Relaxed point defects in LaAlO3 (R-3c)

Each is one defect in a periodic cell, named by the atoms that it adds and removes. Nearby atoms may have rearranged, and its site needn't be the most stable one. Unless it was free, the lattice is the bulk crystal's, which may come from another functional.

One interstitial Al atom (Al17La16O48, charge +2, atomic moments summing to 0.7 μB), loosely relaxed in r2SCAN:
81
Lattice="-5.3682 3.0993 8.7397 -5.3682 -3.0993 -8.7397 0 -6.1987 8.7397" pbc="T T T"
La -5.395 -3.116 -5.519
Al -8.017 -1.566 -4.374
O -5.447 -4.557 -3.464
O -6.553 -2.114 -3.294
O -3.819 -2.398 -2.833
Al -5.53 -3.189 -2.271
La -2.044 -1.037 -1.474
O -6.93 -3.867 -1.282
La -5.414 -6.287 -1.078
O -4.276 -4.267 -1.057
La -8.038 -1.566 -1.096
O -5.269 -1.838 -0.812
Al -3.667 -2.707 -0.741
Al -5.294 -0.045 0.023
O -3.057 -3.081 0.942
O -6.598 -5.347 1.023
O -8.076 -3.067 1.028
O -5.362 -7.759 1.139
O -1.251 -0.834 1.054
O -9.283 -0.682 1.115
O -3.856 -5.605 1.241
O -6.629 -0.781 1.237
O -3.951 -0.551 1.169
La -5.586 -3.17 1.333
Al -2.718 -1.534 2.112
Al -5.344 -6.248 2.219
Al -8.073 -1.548 2.227
O -1.452 -2.502 3.141
O -6.824 -6.903 3.192
O -9.485 -2.337 3.179
O -4.134 -2.249 3.249
La -8.082 -4.69 3.303
O -5.313 -4.691 3.318
La -2.673 -4.66 3.268
O -6.825 -2.461 3.336
O -2.542 -0.051 3.326
La -5.344 -0.003 3.271
O -8.064 -0.07 3.425
O -4.164 -7.154 3.452
Al -0.016 -3.086 4.332
Al -5.39 -3.099 4.411
O -2.64 -6.061 5.314
O -6.495 0.94 5.335
O -8.126 -6.171 5.409
O -3.979 -3.753 5.433
La -2.714 -1.568 5.378
La -5.329 -6.17 5.456
O -6.625 -3.96 5.529
O -9.329 -3.753 5.483
O -1.3 -3.79 5.501
La -8.058 -1.576 5.467
O -5.492 -1.531 5.476
O -3.859 0.646 5.531
Al -2.697 -4.51 6.503
Al -5.326 -0.005 6.519
Al -8.001 -4.672 6.572
O -4.023 -5.459 7.531
O -6.695 -5.671 7.623
O -9.369 -5.357 7.65
La -5.331 -3.154 7.648
O -7.081 -0.53 7.579
O -1.272 -5.228 7.715
O -7.862 -3.185 7.722
O -2.744 -3.109 7.69
O -4.254 -0.908 7.737
O -5.151 1.571 7.659
Al -2.727 -1.561 8.717
Al -10.593 -6.144 8.808
Al -8.023 -1.73 8.807
O -5.406 -4.569 9.706
La -7.986 -4.714 9.826
O -6.565 -2.105 9.809
La -5.33 0.031 9.818
La -2.677 -4.625 9.853
O -3.905 -2.361 9.959
Al -5.362 -3.097 10.9
O -6.828 -3.86 11.842
O -4.123 -4.028 12.043
O -5.321 -1.621 12.103
Al -8.01 -4.65 13.074
La -5.215 -3.023 14.103

O in place of one La atom (Al16La15O49, charge -1), loosely relaxed in r2SCAN:
80
Lattice="-5.3682 3.0993 8.7397 -5.3682 -3.0993 -8.7397 0 -6.1987 8.7397" pbc="T T T"
Al -5.378 -3.102 -8.684
O -5.368 -2.426 -4.993
Al -5.356 -6.147 -4.392
O -6.228 -2.234 -3.801
O -5.268 -4.754 -3.149
O -3.693 -2.506 -3.001
Al -5.248 -3.151 -2.194
O -6.877 -3.711 -1.358
O -5.448 -1.509 -1.236
La -5.364 -6.227 -1.111
La -2.634 -1.578 -1.052
La -8.08 -1.53 -1.043
O -4.205 -3.942 -0.837
Al -5.38 -0.001 -0.004
O -6.532 -5.25 0.908
O -3.959 -0.805 0.938
O -5.414 -7.671 0.964
O -9.277 -0.731 0.982
O -8.043 -3.092 1.052
La -5.373 -3.064 1.12
O -2.628 -3.147 1.128
O -6.614 -0.856 1.149
O -1.32 -0.864 1.055
O -3.856 -5.598 1.346
Al -5.486 -6.225 2.134
Al -8.097 -1.532 2.209
Al -2.636 -1.518 2.192
O -7.042 -6.785 3.005
La -8.104 -4.624 3.239
O -9.415 -2.405 3.192
O -4.122 -2.306 3.167
O -2.866 0.042 3.202
O -5.338 -4.755 3.339
La -2.648 -4.592 3.274
O -6.775 -2.442 3.328
O -7.913 -0.043 3.318
La -5.378 -0.024 3.259
O -1.468 -2.385 3.388
O -4.511 -7.423 3.55
Al -5.352 -3.102 4.37
Al -8.027 1.441 4.435
O -9.284 -3.932 5.339
O -6.46 0.909 5.341
O -2.79 -6.213 5.394
O -3.92 -3.8 5.384
La -8.071 -1.602 5.403
La -2.638 -1.551 5.399
O -5.321 -1.523 5.431
O -7.902 -6.276 5.488
La -5.368 -6.075 5.55
O -1.243 -3.955 5.522
O -6.596 -3.888 5.588
O -3.716 0.679 5.597
Al -2.687 -4.643 6.539
Al -8.051 -4.658 6.564
Al -5.335 -0.007 6.554
O -9.486 -5.414 7.543
O -6.856 -0.732 7.5
O -4.14 -5.32 7.578
O -8.138 -3.096 7.644
O -2.658 -3.08 7.623
O -5.344 1.531 7.644
O -1.452 -5.513 7.662
La -5.357 -3.047 7.675
O -6.809 -5.418 7.772
O -4.176 -0.856 7.773
Al -2.687 -1.536 8.707
Al -8.051 -1.576 8.761
O -6.564 -2.296 9.673
La -8.107 -4.707 9.85
La -2.663 -4.722 9.798
O -5.346 -4.691 9.893
O -3.882 -2.431 9.932
La -5.365 0.094 9.896
Al -5.401 -3.105 10.917
O -7.016 -3.788 11.871
O -5.44 -1.54 11.973
O -4.278 -3.904 12.217
Al -2.712 -4.616 12.986
La -5.377 -3.06 14.235

O in place of one La atom (Al16La15O49, charge -3), loosely relaxed in r2SCAN:
80
Lattice="-5.3682 3.0993 8.7397 -5.3682 -3.0993 -8.7397 0 -6.1987 8.7397" pbc="T T T"
Al -5.369 -3.111 -8.668
Al -2.73 -1.585 -4.377
O -4.043 -2.323 -3.29
O -5.525 -4.715 -3.23
O -6.827 -2.204 -3.078
Al -5.37 -3.103 -2.257
O -3.94 -3.966 -1.241
La -5.349 -6.204 -1.096
O -5.209 -1.566 -1.055
La -2.694 -1.574 -1.122
O -6.62 -3.836 -0.982
La -8.059 -1.521 -1.047
Al -8.031 -4.648 -0.004
Al -5.34 0.001 0.02
O -1.448 -0.921 0.854
O -4.088 -5.516 0.951
O -2.916 -3.149 1.042
O -6.76 -0.8 0.987
O -5.533 -7.717 1.056
O -8.132 -3.108 1.094
La -5.375 -3.1 1.085
O -9.387 -0.786 1.107
O -6.77 -5.386 1.204
O -4.07 -0.756 1.242
Al -2.581 -1.704 2.134
Al -5.36 -6.242 2.215
Al -8.08 -1.523 2.209
O -1.243 -2.767 2.999
O -3.906 -6.923 3.182
O -5.173 -4.589 3.237
O -6.585 -2.329 3.152
O -2.809 0.401 3.234
La -2.675 -4.696 3.288
La -8.036 -4.624 3.281
O -7.859 -0.005 3.287
La -5.352 0.009 3.281
O -9.244 -2.396 3.391
O -3.885 -2.235 3.438
O -1.781 -0.619 3.381
O -6.662 -6.733 3.476
Al -10.718 -3.094 4.341
Al -5.341 -3.083 4.375
Al -8.028 -7.594 4.462
O -6.771 -3.911 5.328
La -5.328 -6.266 5.443
O -1.413 -3.925 5.354
La -8.121 -1.516 5.407
O -4.114 0.788 5.376
O -2.804 -6.196 5.479
O -8.241 -6.141 5.527
O -5.501 -1.546 5.478
La -2.619 -1.523 5.473
O -9.453 -3.794 5.631
O -4.103 -3.844 5.605
O -6.782 0.805 5.584
Al -8.029 -4.619 6.579
Al -2.671 -4.647 6.567
Al -5.359 0.01 6.559
O -6.59 -5.469 7.51
O -1.252 -5.451 7.538
O -3.93 -0.801 7.533
La -5.364 -3.1 7.65
O -2.533 -3.091 7.647
O -5.211 1.573 7.626
O -7.833 -3.102 7.666
O -3.92 -5.376 7.799
O -9.295 -5.345 7.81
O -6.605 -0.723 7.798
Al -8.036 -1.575 8.738
O -4.091 -2.357 9.7
La -2.62 -4.65 9.843
O -5.501 -4.645 9.841
La -5.291 0.037 9.834
La -8.118 -4.696 9.914
O -6.763 -2.271 9.982
Al -5.353 -3.095 10.944
O -3.951 -3.848 11.916
O -5.135 -1.631 12.109
O -6.63 -3.852 12.153
La -5.386 -3.09 14.221

O in place of one La atom (Al16La15O49, charge -5), loosely relaxed in r2SCAN:
80
Lattice="-5.3682 3.0993 8.7397 -5.3682 -3.0993 -8.7397 0 -6.1987 8.7397" pbc="T T T"
Al -5.38 -3.093 -8.702
Al -2.724 -1.582 -4.407
Al -7.702 -1.835 -4.349
O -6.59 -3.298 -4.103
O -3.909 -2.437 -3.22
O -5.198 -4.888 -3.057
O -6.622 -1.514 -2.839
Al -5.552 -3.065 -2.584
O -6.821 -3.732 -1.248
La -5.32 -6.183 -1.091
La -2.731 -1.594 -1.105
La -8.064 -1.516 -1.091
O -4.071 -3.973 -0.951
O -5.142 -1.559 -0.998
Al -8.037 -4.641 -0.043
O -6.578 -5.368 0.948
La -5.343 -3.079 0.966
O -1.289 -0.951 1.013
O -9.282 -0.752 0.97
O -3.913 -0.73 0.964
O -5.406 -7.74 1.074
O -3.871 -5.585 1.129
O -2.718 -3.158 1.135
O -8.048 -3.134 1.095
O -6.612 -0.884 1.125
Al -5.354 -6.264 2.195
Al -8.074 -1.544 2.204
Al -2.645 -1.527 2.168
O -2.918 0.106 3.017
O -6.818 -6.849 3.234
La -2.671 -4.673 3.224
O -5.349 -4.614 3.184
O -9.429 -2.327 3.205
O -4.136 -2.225 3.192
O -7.931 0.041 3.205
La -5.33 0.035 3.244
La -8.074 -4.711 3.3
O -1.476 -2.513 3.305
O -4.046 -6.908 3.354
O -6.813 -2.363 3.374
Al -10.709 -3.067 4.339
Al -5.377 -3.091 4.318
O -3.898 -3.884 5.307
O -9.254 -3.828 5.339
O -6.561 0.807 5.327
O -8.287 -6.098 5.419
La -5.252 -6.112 5.414
La -2.67 -1.652 5.386
La -8.135 -1.53 5.415
O -2.7 -6.273 5.537
O -6.569 -3.99 5.491
O -1.214 -4.037 5.474
O -5.365 -1.614 5.514
O -3.827 0.608 5.484
Al -2.634 -4.667 6.548
Al -8.042 -4.649 6.531
Al -5.332 -0.008 6.533
O -2.625 -3.049 7.541
O -5.273 1.606 7.539
O -9.475 -5.277 7.639
O -4.117 -5.251 7.594
O -7.947 -3.069 7.566
La -5.362 -3.088 7.64
O -6.793 -0.642 7.574
O -6.802 -5.482 7.714
O -1.438 -5.462 7.741
O -4.156 -0.834 7.765
Al -5.351 -6.204 8.72
Al -8.02 -1.562 8.718
O -6.563 -2.252 9.702
O -5.434 -4.683 9.837
O -3.888 -2.47 9.834
La -8.126 -4.728 9.881
La -2.634 -4.689 9.878
La -5.34 0.102 9.89
Al -5.363 -3.101 10.885
O -6.828 -3.74 11.937
O -5.32 -1.519 11.93
O -4.196 -3.895 12.048
La -5.28 -3.128 14.141

O in place of one La atom (Al16La15O49, charge -2, atomic moments summing to 0.9 μB), loosely relaxed in r2SCAN:
80
Lattice="-5.3682 3.0993 8.7397 -5.3682 -3.0993 -8.7397 0 -6.1987 8.7397" pbc="T T T"
Al -5.377 -3.112 -8.667
Al -2.735 -1.584 -4.381
O -4.02 -2.357 -3.285
O -5.536 -4.721 -3.206
O -6.807 -2.191 -3.081
Al -5.369 -3.097 -2.246
O -3.972 -3.967 -1.208
La -5.34 -6.212 -1.086
La -2.692 -1.582 -1.137
O -5.193 -1.549 -1.056
O -6.656 -3.801 -0.983
La -8.047 -1.512 -1.041
Al -8.04 -4.645 0.004
Al -5.349 0.006 0.02
O -1.416 -0.99 0.861
O -4.073 -5.558 0.957
O -6.729 -0.839 1.007
O -5.569 -7.737 1.083
O -2.937 -3.172 1.086
O -8.161 -3.117 1.109
La -5.4 -3.112 1.077
O -9.375 -0.778 1.091
O -6.753 -5.367 1.192
O -4.023 -0.705 1.23
Al -2.618 -1.688 2.087
Al -5.371 -6.251 2.218
Al -8.086 -1.522 2.212
O -1.302 -2.696 3.08
O -3.932 -6.933 3.201
O -5.154 -4.563 3.218
O -6.609 -2.345 3.177
O -2.577 0.354 3.205
La -2.691 -4.718 3.288
La -8.035 -4.616 3.286
O -7.847 0.007 3.272
La -5.373 0.002 3.28
O -9.277 -2.362 3.385
O -3.876 -2.129 3.443
O -1.54 -0.547 3.372
O -6.691 -6.711 3.484
Al -10.709 -3.09 4.367
Al -5.339 -3.076 4.377
Al -8.035 -7.603 4.481
O -6.739 -3.967 5.338
O -4.064 0.69 5.334
La -5.339 -6.264 5.447
O -1.378 -3.97 5.369
La -8.132 -1.507 5.408
O -8.283 -6.17 5.55
O -2.822 -6.206 5.49
O -5.543 -1.569 5.505
La -2.617 -1.537 5.518
O -9.429 -3.801 5.592
O -4.057 -3.807 5.565
O -6.749 0.819 5.554
Al -8.039 -4.631 6.577
Al -2.676 -4.649 6.555
Al -5.358 0.003 6.551
O -6.639 -5.483 7.548
O -1.3 -5.481 7.566
O -7.837 -3.081 7.626
La -5.376 -3.103 7.642
O -2.518 -3.081 7.633
O -3.96 -0.819 7.556
O -5.18 1.587 7.584
O -9.341 -5.299 7.807
O -3.968 -5.334 7.769
O -6.638 -0.679 7.795
Al -8.045 -1.576 8.739
O -4.07 -2.4 9.709
La -2.639 -4.61 9.784
La -5.302 0.04 9.838
La -8.133 -4.696 9.91
O -5.525 -4.659 9.856
O -6.747 -2.265 9.951
Al -5.357 -3.108 10.936
O -3.96 -3.916 11.932
O -5.163 -1.592 12.049
O -6.652 -3.817 12.142
La -5.407 -3.093 14.225

O in place of one La atom (Al16La15O49, charge -4, atomic moments summing to 0.9 μB), loosely relaxed in r2SCAN:
80
Lattice="-5.3682 3.0993 8.7397 -5.3682 -3.0993 -8.7397 0 -6.1987 8.7397" pbc="T T T"
Al -5.376 -3.096 -8.696
Al -7.889 -1.664 -4.392
O -6.419 -3.148 -4.144
O -3.862 -2.425 -3.186
O -5.208 -4.884 -3.062
O -6.668 -1.671 -2.924
Al -5.425 -3.093 -2.411
O -6.836 -3.754 -1.258
La -5.327 -6.207 -1.093
La -2.707 -1.574 -1.101
La -8.074 -1.536 -1.081
O -4.112 -3.935 -0.966
O -5.2 -1.568 -1.044
Al -5.355 -0.015 -0.029
O -6.572 -5.372 0.928
O -3.913 -0.751 0.947
La -5.348 -3.086 1.007
O -1.289 -0.935 1.029
O -9.279 -0.764 0.959
O -5.381 -7.735 1.067
O -3.877 -5.559 1.123
O -2.682 -3.16 1.143
O -8.03 -3.134 1.094
O -6.608 -0.886 1.127
Al -5.355 -6.253 2.186
Al -8.081 -1.538 2.201
Al -2.65 -1.521 2.175
O -2.918 0.091 3.061
O -6.836 -6.818 3.206
La -2.663 -4.669 3.227
O -5.36 -4.609 3.181
O -9.428 -2.343 3.198
O -4.137 -2.234 3.184
O -7.944 0.041 3.203
La -5.35 0.011 3.239
La -8.065 -4.672 3.28
O -4.044 -6.889 3.362
O -6.809 -2.356 3.383
O -1.477 -2.433 3.367
Al -10.707 -3.07 4.348
Al -5.365 -3.1 4.328
Al -8.079 1.518 4.334
O -9.253 -3.859 5.324
O -3.885 -3.88 5.291
O -6.545 0.804 5.314
La -5.267 -6.155 5.399
O -8.242 -6.143 5.415
La -2.663 -1.614 5.396
La -8.122 -1.534 5.404
O -2.679 -6.265 5.526
O -6.561 -4.004 5.498
O -1.212 -4.027 5.487
O -5.341 -1.622 5.519
O -3.834 0.604 5.502
Al -8.042 -4.665 6.524
Al -2.648 -4.662 6.54
Al -5.345 -0.014 6.535
O -2.665 -3.047 7.533
O -5.303 1.598 7.548
O -9.481 -5.305 7.613
O -4.131 -5.28 7.564
O -7.985 -3.071 7.557
La -5.368 -3.098 7.642
O -6.817 -0.653 7.553
O -6.811 -5.499 7.711
O -1.443 -5.451 7.747
O -4.165 -0.821 7.785
Al -8.03 -1.559 8.708
Al -2.674 -1.552 8.703
O -6.56 -2.272 9.684
O -5.4 -4.692 9.841
La -8.125 -4.718 9.88
La -2.623 -4.699 9.874
O -3.878 -2.469 9.864
La -5.35 0.093 9.887
Al -5.353 -3.11 10.892
O -6.812 -3.755 11.93
O -5.355 -1.516 11.926
O -4.163 -3.907 12.092
La -5.311 -3.114 14.161

O in place of one Al atom (Al15La16O49, charge +1, atomic moments summing to 1.8 μB), loosely relaxed in r2SCAN:
80
Lattice="-5.3682 3.0993 8.7397 -5.3682 -3.0993 -8.7397 0 -6.1987 8.7397" pbc="T T T"
La -5.384 -3.109 -5.635
Al -2.687 -1.547 -4.359
O -3.986 -2.434 -3.284
O -6.681 -2.23 -3.266
O -5.522 -4.683 -3.236
Al -5.396 -3.113 -2.204
La -5.337 -6.219 -1.067
O -4.091 -3.962 -1.088
O -6.798 -3.73 -1.075
La -2.79 -1.635 -1.069
O -5.259 -1.53 -1.116
La -8.01 -1.495 -1.038
O -3.954 -5.622 1.022
O -6.656 -5.27 1.119
O -8.196 -3.121 1.111
La -5.394 -3.1 1.097
O -6.607 -0.91 1.088
O -9.2 -0.679 1.145
O -3.958 -0.674 1.075
O -5.645 -7.664 1.186
O -2.919 -3.181 1.168
O -1.337 -1.098 1.226
Al -5.344 -6.147 2.199
Al -8.031 -1.561 2.215
Al -2.757 -1.6 2.236
La -2.674 -4.683 3.239
O -5.173 -4.623 3.234
La -5.39 0.019 3.248
O -4.071 -7.082 3.263
O -6.764 -6.825 3.321
La -8.065 -4.644 3.253
O -6.808 -2.47 3.279
O -9.504 -2.187 3.285
O -4.165 -2.134 3.304
O -7.869 0 3.317
O -2.576 0.015 3.289
O -1.494 -2.495 3.384
Al -5.384 -3.099 4.354
Al -0.017 -3.098 4.388
Al -2.694 1.535 4.389
La -5.378 -6.249 5.444
O -6.608 -4.067 5.391
O -9.292 -3.755 5.397
O -3.965 -3.69 5.44
La -8.12 -1.533 5.43
O -8.182 -6.216 5.483
O -2.841 -6.181 5.485
O -1.237 -4.077 5.526
O -5.596 -1.593 5.481
La -2.659 -1.494 5.453
O -4.026 0.676 5.491
O -6.657 0.918 5.513
Al -2.782 -4.573 6.447
Al -7.977 -4.594 6.499
Al -5.425 -0.104 6.477
O -7.815 -2.989 7.538
O -1.295 -5.802 7.645
O -6.71 -5.501 7.635
O -9.329 -5.103 7.62
O -2.492 -3.139 7.644
O -4.125 -0.834 7.645
O -5.186 1.744 7.614
O -3.992 -5.302 7.671
La -5.38 -3.101 7.669
O -6.75 -0.537 7.726
O -5.587 2.89 8.33
Al -5.344 -6.188 8.743
Al -8.046 -1.555 8.743
Al -2.691 -1.546 8.733
La -8.106 -4.725 9.795
O -5.496 -4.663 9.843
O -3.96 -2.471 9.793
O -6.641 -2.211 9.822
La -2.692 -4.671 9.855
La -5.363 0.035 9.864
Al -5.377 -3.099 10.896
O -4.077 -3.964 12.016
O -6.749 -3.746 12.049
O -5.235 -1.536 11.993
La -5.333 -3.087 14.104

O in place of one Al atom (Al15La16O49, charge -1), loosely relaxed in r2SCAN:
80
Lattice="-5.3682 3.0993 8.7397 -5.3682 -3.0993 -8.7397 0 -6.1987 8.7397" pbc="T T T"
La -5.378 -3.078 -5.63
Al -8.053 -1.554 -4.346
O -3.958 -2.455 -3.263
O -6.635 -2.234 -3.305
O -5.511 -4.706 -3.203
Al -5.403 -3.124 -2.197
O -4.096 -3.935 -1.062
O -6.82 -3.712 -1.084
La -2.837 -1.593 -1.127
O -5.285 -1.523 -1.119
La -5.313 -6.308 -1.029
La -8.029 -1.463 -1.021
O -0.664 -0.525 -0.502
Al -8.047 -4.66 0.007
O -3.914 -5.583 1.051
O -6.625 -5.256 1.098
O -8.198 -3.154 1.144
La -5.383 -3.12 1.09
O -6.572 -0.94 1.121
O -9.189 -0.748 1.09
O -3.922 -0.661 1.054
O -5.561 -7.643 1.189
O -2.886 -3.142 1.172
O -1.3 -0.996 1.408
Al -5.363 -6.152 2.201
Al -8.032 -1.574 2.211
Al -2.761 -1.585 2.264
La -8.073 -4.652 3.25
La -2.675 -4.692 3.239
O -5.184 -4.604 3.241
O -4.094 -7.067 3.301
O -6.8 -6.789 3.327
O -6.833 -2.468 3.328
O -9.53 -2.154 3.286
O -4.199 -2.123 3.294
O -7.907 0.017 3.272
La -5.395 0.049 3.256
O -2.612 0.027 3.305
O -1.535 -2.512 3.434
Al -2.683 -7.739 4.36
Al -5.381 -3.09 4.381
Al -0.019 -3.098 4.389
La -5.4 -6.243 5.433
O -6.591 -4.078 5.423
O -9.266 -3.756 5.364
O -3.931 -3.702 5.436
La -8.108 -1.533 5.433
O -3.969 0.594 5.444
O -6.648 0.894 5.429
O -8.175 -6.242 5.516
O -2.863 -6.208 5.485
O -1.225 -4.098 5.511
O -5.596 -1.591 5.522
La -2.65 -1.51 5.474
Al -7.989 -4.6 6.519
Al -2.755 -4.625 6.474
Al -5.401 -0.045 6.503
O -5.03 1.648 7.314
O -7.808 -2.946 7.521
O -1.269 -5.593 7.604
O -9.318 -5.106 7.613
O -2.471 -3.162 7.648
O -6.72 -5.495 7.669
O -4.034 -5.298 7.664
La -5.365 -3.11 7.69
O -4.126 -0.91 7.669
O -6.77 -0.46 7.718
Al -8.024 -1.522 8.74
Al -5.347 -6.175 8.764
La -8.221 -4.761 9.753
O -3.913 -2.525 9.817
O -6.59 -2.161 9.786
La -5.352 0.106 9.849
O -5.526 -4.669 9.87
La -2.586 -4.682 9.868
Al -5.376 -3.093 10.892
O -4.105 -3.956 12.049
O -6.773 -3.709 12.032
O -5.229 -1.503 11.955
La -5.294 -3.075 14.134

O in place of one Al atom (Al15La16O49, charge -3), loosely relaxed in r2SCAN:
80
Lattice="-5.3682 3.0993 8.7397 -5.3682 -3.0993 -8.7397 0 -6.1987 8.7397" pbc="T T T"
La -5.374 -3.096 -5.681
Al -8.02 -1.574 -4.35
Al -2.667 -1.542 -4.333
O -6.585 -2.283 -3.359
O -5.451 -4.741 -3.158
O -3.913 -2.481 -3.24
Al -5.364 -3.113 -2.179
O -6.813 -3.675 -1.084
O -5.244 -1.496 -1.147
La -5.362 -6.333 -1.023
O -4.129 -3.955 -1.006
La -8.13 -1.489 -1.021
La -2.638 -1.54 -1.009
O -6.622 -5.324 1.029
O -3.921 -0.663 1.015
O -3.911 -5.619 1.071
La -5.369 -3.11 1.057
O -6.556 -0.958 1.146
O -9.184 -0.733 1.126
O -8.164 -3.168 1.152
O -2.875 -3.194 1.211
O -1.325 -1.07 1.231
O -5.483 -7.697 1.281
Al -5.355 -6.16 2.217
Al -8.025 -1.569 2.223
Al -2.724 -1.584 2.233
O -5.217 -4.564 3.165
O -2.545 0.067 3.203
O -6.798 -6.748 3.343
La -2.635 -4.688 3.265
La -8.09 -4.643 3.262
O -9.522 -2.158 3.28
O -4.188 -2.083 3.27
O -7.904 0.033 3.28
La -5.386 0.046 3.266
O -4.083 -7.008 3.388
O -1.515 -2.46 3.448
O -6.85 -2.446 3.364
Al -5.373 -3.1 4.357
O -9.22 -3.792 5.325
O -3.894 -3.752 5.309
O -6.554 -4.117 5.449
O -3.922 0.521 5.364
O -6.598 0.846 5.426
La -5.349 -6.267 5.485
O -1.186 -4.104 5.507
O -5.553 -1.634 5.532
La -8.093 -1.527 5.474
La -2.619 -1.532 5.481
O -8.137 -6.294 5.556
O -2.797 -6.233 5.571
Al -7.991 -4.621 6.53
Al -2.773 -4.578 6.477
Al -5.344 -0.083 6.525
O -7.859 -2.98 7.519
O -2.603 -2.993 7.517
O -0.886 -6.28 7.618
O -4.222 -5.206 7.573
O -9.344 -5.115 7.596
O -4.997 1.323 7.552
O -6.805 -5.503 7.748
La -5.386 -3.093 7.702
O -4.129 -0.995 7.673
O -6.818 -0.585 7.68
O -1.698 -5.1 7.844
Al -5.365 -6.179 8.745
Al -8.043 -1.557 8.749
Al -2.689 -1.563 8.72
La -5.342 0.167 9.74
La -8.208 -4.756 9.758
O -6.605 -2.227 9.785
O -5.481 -4.689 9.916
La -2.634 -4.652 9.936
O -3.906 -2.517 9.851
Al -5.374 -3.086 10.926
O -5.247 -1.504 11.953
O -4.084 -3.947 12.076
O -6.766 -3.718 12.06
Al -5.368 -0.018 13.125
La -5.272 -3.164 14.272

O in place of one Al atom (Al15La16O49, charge -5), loosely relaxed in r2SCAN:
80
Lattice="-5.3682 3.0993 8.7397 -5.3682 -3.0993 -8.7397 0 -6.1987 8.7397" pbc="T T T"
La -5.411 -3.019 -5.635
Al -5.361 -6.167 -4.34
O -6.608 -2.269 -3.422
O -4.007 -2.429 -3.305
O -5.459 -4.722 -3.111
Al -5.406 -3.05 -2.172
O -5.344 -1.423 -1.193
O -6.874 -3.612 -1.089
La -2.478 -1.421 -1.053
La -5.371 -6.307 -1.016
O -4.13 -3.841 -0.992
La -8.24 -1.311 -0.991
Al -2.697 -4.588 0.019
O -6.609 -5.319 1.029
La -5.449 -3.082 1.045
O -3.973 -0.69 0.993
O -3.943 -5.531 1.088
O -6.609 -0.888 1.127
O -9.245 -0.752 1.135
O -2.818 -3.135 1.223
O -1.404 -0.883 1.197
O -5.448 -7.654 1.26
O -7.945 -3.208 1.393
Al -5.393 -6.096 2.207
Al -8.035 -1.538 2.238
Al -2.784 -1.49 2.203
La -8.082 -4.624 3.238
O -5.287 -4.502 3.185
O -8.004 0.139 3.182
O -2.662 0.127 3.206
O -6.818 -6.742 3.32
La -2.685 -4.623 3.276
O -4.168 -2.085 3.288
O -4.133 -6.928 3.371
O -6.847 -2.312 3.416
O -1.467 -2.338 3.39
O -9.514 -2.08 3.352
La -5.419 0.09 3.352
Al -2.726 -7.688 4.37
Al -5.401 -3.024 4.389
O -9.283 -3.798 5.337
O -3.933 -3.791 5.338
O -6.731 0.855 5.321
O -1.264 -4.025 5.407
O -5.704 -1.481 5.404
La -2.58 -1.51 5.424
La -5.38 -6.214 5.496
O -2.854 -6.205 5.519
O -6.609 -4.043 5.456
La -8.081 -1.426 5.479
O -3.935 0.61 5.478
O -8.128 -6.24 5.561
Al -8.05 -4.58 6.513
Al -2.72 -4.587 6.535
Al -5.217 -0.108 6.692
O -4.054 -1.662 7.055
O -5.473 1.644 7.323
O -7.985 -2.94 7.523
O -1.541 -5.449 7.619
O -9.371 -5.167 7.603
O -4.167 -5.209 7.639
La -5.503 -3.148 7.728
O -2.352 -3.132 7.675
O -6.745 -0.611 7.718
O -6.795 -5.378 7.757
O -4.081 0.029 8.317
Al -2.837 -1.442 8.631
Al -5.376 -6.162 8.765
La -2.535 -4.652 9.718
La -8.206 -4.684 9.803
O -3.965 -2.457 9.776
O -6.681 -2.258 9.793
O -5.497 -4.668 9.945
La -5.456 0.245 9.95
Al -5.388 -3.048 10.927
O -5.276 -1.407 11.895
O -6.824 -3.639 12.039
O -4.153 -3.847 12.138
Al -2.71 -4.613 13.124
La -5.408 -3.103 14.348

O in place of one Al atom (Al15La16O49, charge +2, atomic moments summing to 0.9 μB), loosely relaxed in r2SCAN:
80
Lattice="-5.3682 3.0993 8.7397 -5.3682 -3.0993 -8.7397 0 -6.1987 8.7397" pbc="T T T"
La -5.361 -3.118 -5.603
Al -2.685 -1.548 -4.351
O -3.983 -2.436 -3.284
O -6.684 -2.24 -3.272
O -5.512 -4.681 -3.245
Al -5.391 -3.108 -2.208
La -5.375 -6.157 -1.056
O -4.084 -3.958 -1.093
O -6.79 -3.749 -1.083
La -2.778 -1.635 -1.077
O -5.261 -1.533 -1.118
La -8.001 -1.52 -1.031
Al -2.69 -4.657 0.012
O -3.966 -5.589 1.042
O -6.662 -5.287 1.115
O -8.182 -3.117 1.103
La -5.388 -3.094 1.1
O -6.596 -0.903 1.1
O -9.184 -0.659 1.141
O -3.945 -0.668 1.071
O -5.669 -7.674 1.228
O -2.881 -3.155 1.154
O -1.289 -1.12 1.157
Al -5.339 -6.138 2.213
Al -8.023 -1.556 2.216
Al -2.76 -1.582 2.226
La -2.678 -4.675 3.236
La -8.064 -4.642 3.248
O -5.185 -4.62 3.243
O -4.063 -7.072 3.273
O -6.759 -6.826 3.321
O -6.8 -2.466 3.276
O -1.467 -2.453 3.342
O -9.482 -2.202 3.288
O -4.144 -2.145 3.301
O -7.869 -0.001 3.327
La -5.39 0.006 3.255
O -2.561 0.019 3.261
Al -5.386 -3.101 4.352
Al -0.009 -3.101 4.382
Al -2.696 1.536 4.386
La -5.365 -6.251 5.446
O -6.621 -4.058 5.404
O -9.31 -3.78 5.42
O -3.979 -3.704 5.437
La -8.121 -1.549 5.418
La -2.666 -1.5 5.444
O -8.201 -6.231 5.508
O -2.821 -6.181 5.492
O -1.263 -4.047 5.5
O -5.585 -1.602 5.472
O -4.026 0.662 5.476
O -6.658 0.91 5.524
Al -2.79 -4.57 6.442
Al -7.983 -4.627 6.485
Al -5.418 -0.12 6.462
O -1.278 -5.769 7.649
O -6.729 -5.506 7.639
O -2.515 -3.132 7.637
O -7.874 -3.048 7.564
O -4.121 -0.823 7.641
O -5.204 1.762 7.637
O -4.004 -5.303 7.662
O -9.371 -5.041 7.711
La -5.381 -3.118 7.662
O -6.753 -0.602 7.697
O -5.565 2.928 8.329
Al -5.345 -6.195 8.738
Al -2.694 -1.548 8.73
La -8.089 -4.706 9.834
O -5.489 -4.664 9.839
O -3.979 -2.454 9.784
O -6.651 -2.233 9.816
La -2.726 -4.648 9.851
La -5.339 -0.003 9.865
Al -5.376 -3.102 10.898
O -4.074 -3.964 12.01
O -5.249 -1.537 11.99
O -6.744 -3.756 12.051
La -5.35 -3.088 14.086
